Relaxed surfaces of Pt5AlHf (P4/mmm)

Miller indices refer to the conventional cell with roughly a = 4.0 Å, c = 7.1 Å. A slab's termination, or an adsorbate's site, needn't be the most stable one. Unless it was free, the lattice is the bulk crystal's, which may come from another functional.

A (001) slab (4 Al, 4 Hf and 20 Pt atoms), relaxed in r2SCAN:
28
Lattice="5.6482 0 0 0 5.6482 0 0 0 29.157" pbc="T T F"
Al 0 0 7.855
Pt 1.476 1.476 9.064
Pt 4.172 1.476 9.064
Pt 1.476 4.172 9.064
Pt 4.172 4.172 9.064
Pt 0 0 10.973
Hf 2.824 0 11.055
Hf 0 2.824 11.055
Pt 2.824 2.824 11.087
Pt 1.402 1.402 13.048
Pt 4.246 1.402 13.048
Pt 1.402 4.246 13.048
Pt 4.246 4.246 13.048
Al 0 0 14.604
Al 2.824 2.824 14.553
Pt 1.422 1.422 16.109
Pt 4.226 1.422 16.109
Pt 1.422 4.226 16.109
Pt 4.226 4.226 16.109
Pt 0 0 18.07
Hf 2.824 0 18.102
Hf 0 2.824 18.102
Pt 2.824 2.824 18.184
Pt 1.348 1.348 20.093
Pt 4.3 1.348 20.093
Pt 1.348 4.3 20.093
Pt 4.3 4.3 20.093
Al 2.824 2.824 21.302

A (001) slab (2 Al, 2 Hf and 10 Pt atoms), relaxed in r2SCAN with the first 7 atoms held:
14
Lattice="3.9939 0 0 0 3.9939 0 0 0 27.6248" pbc="T T F"
Pt 0 0 11.039
Hf 1.997 1.997 11.039
Pt 1.997 0 13.046
Pt 0 1.997 13.046
Al 0 0 14.579
Pt 1.997 0 16.111
Pt 0 1.997 16.111
Al 0 0 7.65
Pt 1.997 0 9.014
Pt 0 1.997 9.014
Pt 0 0 18.149
Hf 1.997 1.997 18.111
Pt 1.997 0 20.023
Pt 0 1.997 20.023

A (112) slab (5 Al, 5 Hf and 25 Pt atoms), relaxed in r2SCAN:
35
Lattice="5.6482 0 0 0 9.0558 0 0 0 24.126" pbc="T T F"
Pt 1.364 3.146 7.524
Pt 4.284 3.146 7.524
Al 2.824 0.983 7.648
Pt 0 5.508 7.561
Hf 2.824 5.559 7.789
Pt 1.398 7.931 7.83
Pt 4.25 7.931 7.83
Pt 1.409 1.29 9.692
Pt 4.239 1.29 9.692
Pt 2.824 3.725 9.843
Hf 0 3.77 9.808
Al 0 8.292 9.854
Pt 1.407 6.196 10.044
Pt 4.241 6.196 10.044
Pt 1.41 8.631 11.919
Pt 4.238 8.631 11.919
Pt 0 2.01 12.063
Hf 2.824 2.01 12.063
Al 2.824 6.538 12.063
Pt 1.41 4.445 12.207
Pt 4.238 4.445 12.207
Pt 1.407 6.88 14.082
Pt 4.241 6.88 14.082
Hf 0 0.25 14.318
Pt 2.824 0.296 14.283
Al 0 4.784 14.272
Pt 1.409 2.73 14.434
Pt 4.239 2.73 14.434
Pt 1.398 5.145 16.296
Pt 4.25 5.145 16.296
Hf 2.824 7.517 16.337
Al 2.824 3.037 16.478
Pt 1.364 0.874 16.602
Pt 4.284 0.874 16.602
Pt 0 7.568 16.565

A (113) slab (12 Al, 12 Hf and 60 Pt atoms), relaxed in r2SCAN:
84
Lattice="5.6482 0 0 0 22.0802 0 0 0 25.8642" pbc="T T F"
Al 0 2.645 7.717
Pt 1.492 4.572 7.766
Pt 4.156 4.572 7.766
Pt 1.407 15.515 7.893
Pt 4.241 15.515 7.893
Pt 2.824 6.837 8.324
Pt 0 17.759 8.334
Hf 0 6.794 8.557
Hf 2.824 17.783 8.623
Pt 1.424 9.098 9.08
Pt 4.224 9.098 9.08
Pt 1.388 20.047 9.075
Pt 4.26 20.047 9.075
Al 2.824 0.016 9.233
Al 0 11.165 9.286
Pt 1.448 2.102 9.553
Pt 4.201 2.102 9.553
Pt 1.451 13.225 9.582
Pt 4.197 13.225 9.582
Hf 2.824 4.555 10.145
Pt 0 4.486 10.161
Pt 2.824 15.535 10.238
Hf 0 15.603 10.202
Pt 1.42 6.884 10.872
Pt 4.228 6.884 10.872
Pt 1.4 17.931 10.941
Pt 4.248 17.931 10.941
Al 2.824 8.98 11.119
Al 0 20.032 11.154
Pt 1.418 11.044 11.369
Pt 4.23 11.044 11.369
Pt 1.418 22.076 11.371
Pt 4.23 22.076 11.371
Hf 0 2.348 12.025
Pt 2.824 2.366 12.019
Pt 0 13.387 12.007
Hf 2.824 13.387 12.039
Pt 1.409 4.712 12.629
Pt 4.239 4.712 12.629
Pt 1.412 15.753 12.677
Pt 4.236 15.753 12.677
Al 0 6.811 12.899
Al 2.824 17.844 12.965
Pt 1.412 8.903 13.188
Pt 4.236 8.903 13.188
Pt 1.415 19.944 13.236
Pt 4.233 19.944 13.236
Pt 0 0.209 13.845
Hf 2.824 0.227 13.839
Hf 0 11.269 13.825
Pt 2.824 11.268 13.857
Pt 1.406 2.58 14.493
Pt 4.242 2.58 14.493
Pt 1.406 13.611 14.495
Pt 4.242 13.611 14.495
Al 2.824 4.623 14.71
Al 0 15.675 14.746
Pt 1.424 6.724 14.923
Pt 4.224 6.724 14.923
Pt 1.404 17.772 14.992
Pt 4.244 17.772 14.992
Pt 0 9.12 15.627
Hf 2.824 9.053 15.662
Hf 0 20.101 15.72
Pt 2.824 20.169 15.703
Pt 1.377 0.474 16.311
Pt 4.272 0.474 16.311
Pt 1.373 11.43 16.283
Pt 4.275 11.43 16.283
Al 0 2.559 16.632
Al 2.824 13.491 16.578
Pt 1.436 4.608 16.789
Pt 4.212 4.608 16.789
Pt 1.4 15.557 16.784
Pt 4.248 15.557 16.784
Hf 0 6.872 17.241
Hf 2.824 17.862 17.307
Pt 2.824 6.897 17.53
Pt 0 17.819 17.54
Pt 1.417 9.14 17.971
Pt 4.231 9.14 17.971
Pt 1.332 20.083 18.098
Pt 4.316 20.083 18.098
Al 2.824 22.01 18.147

A (111) slab (8 Al, 8 Hf and 40 Pt atoms), relaxed in r2SCAN:
56
Lattice="5.6482 0 0 0 15.2421 0 0 0 25.4921" pbc="T T F"
Al 0 2.973 8.006
Pt 1.46 1.054 8.1
Pt 4.188 1.054 8.1
Pt 1.452 9.028 8.496
Pt 4.196 9.028 8.496
Pt 2.824 13.985 8.725
Pt 0 6.702 8.825
Hf 0 14.089 8.866
Hf 2.824 6.772 9.013
Pt 1.427 4.394 9.344
Pt 4.221 4.394 9.344
Pt 1.476 11.735 9.335
Pt 4.172 11.735 9.335
Al 2.824 2.287 9.871
Al 0 9.934 10.28
Pt 1.426 0.267 10.759
Pt 4.222 0.267 10.759
Pt 1.41 7.967 11.045
Pt 4.238 7.967 11.045
Hf 2.824 13.095 11.334
Hf 0 5.58 11.414
Pt 0 13.063 11.353
Pt 2.824 5.565 11.504
Pt 1.433 3.131 11.885
Pt 4.215 3.131 11.885
Pt 1.417 10.767 12.147
Pt 4.231 10.767 12.147
Al 0 1.195 12.571
Al 2.824 8.815 12.921
Pt 1.407 14.484 13.345
Pt 4.241 14.484 13.345
Pt 1.391 6.878 13.607
Pt 4.257 6.878 13.607
Pt 0 4.445 13.988
Hf 2.824 4.43 14.078
Pt 2.824 12.189 14.139
Hf 0 12.157 14.158
Pt 1.414 2.043 14.447
Pt 4.234 2.043 14.447
Pt 1.398 9.742 14.733
Pt 4.251 9.742 14.733
Al 2.824 0.075 15.212
Al 0 7.722 15.621
Pt 1.397 5.616 16.149
Pt 4.252 5.616 16.149
Pt 1.348 13.517 16.158
Pt 4.3 13.517 16.158
Hf 0 3.238 16.479
Hf 2.824 11.163 16.626
Pt 2.824 3.308 16.667
Pt 0 11.266 16.767
Pt 1.372 0.981 16.996
Pt 4.276 0.981 16.996
Pt 1.364 8.956 17.392
Pt 4.284 8.956 17.392
Al 2.824 7.037 17.486
